Relaxed point defects in W5Mo3Na16O32 (P-43m)

Each is one defect in a periodic cell, named by the atoms that it adds and removes. Nearby atoms may have rearranged, and its site needn't be the most stable one. Unless it was free, the lattice is the bulk crystal's, which may come from another functional.

One interstitial Li atom (LiMo3Na16O32W5, net moment 1 μB), relaxed in r2SCAN with the lattice free:
57
Lattice="9.1917 0 0 0 9.0821 -0.0357 0 -0.0356 9.0821" pbc="T T T"
O 8.174 1.019 1.015
O 5.61 3.534 1.015
O 3.557 5.585 0.973
O 1.066 8.052 0.988
Na 5.784 1.138 1.134
Na 8.057 3.403 1.125
Na 3.436 7.98 1.059
O 1.287 3.273 1.22
Na 1.133 5.651 1.185
O 7.951 5.803 1.172
O 5.855 7.833 1.206
O 3.383 1.292 1.287
W 6.929 6.822 2.217
W 2.31 2.298 2.293
Na 3.673 5.827 3.213
O 7.951 7.867 3.236
O 1.287 1.224 3.269
O 5.927 5.777 3.263
Na 8.057 1.129 3.399
O 3.286 3.382 3.378
Na 5.723 3.386 3.381
O 8.017 3.412 3.407
Na 1.133 7.854 3.388
O 5.61 1.02 3.529
O 1.008 5.492 3.548
O 3.557 8.067 3.454
Li 2.191 4.522 4.517
Mo 8.885 4.522 4.518
Mo 4.589 9.063 4.5
O 1.008 3.552 5.487
O 5.61 8.024 5.506
O 3.557 0.977 5.581
Na 1.133 1.189 5.647
O 8.017 5.632 5.628
Na 8.057 7.915 5.636
O 3.286 5.662 5.657
Na 5.723 5.658 5.654
O 7.951 1.177 5.799
Na 3.673 3.217 5.822
O 5.927 3.267 5.772
O 1.286 7.819 5.766
W 2.31 6.746 6.742
W 6.929 2.222 6.818
O 3.383 7.752 7.748
O 5.855 1.211 7.829
O 1.286 5.771 7.815
O 7.951 3.24 7.863
Na 1.133 3.392 7.85
Na 8.057 5.64 7.91
Na 5.783 7.906 7.901
O 1.066 0.992 8.047
Na 3.436 1.064 7.976
O 5.61 5.51 8.02
O 8.174 8.024 8.02
O 3.557 3.459 8.062
W 0.029 9.045 9.041
Mo 4.589 4.504 9.059
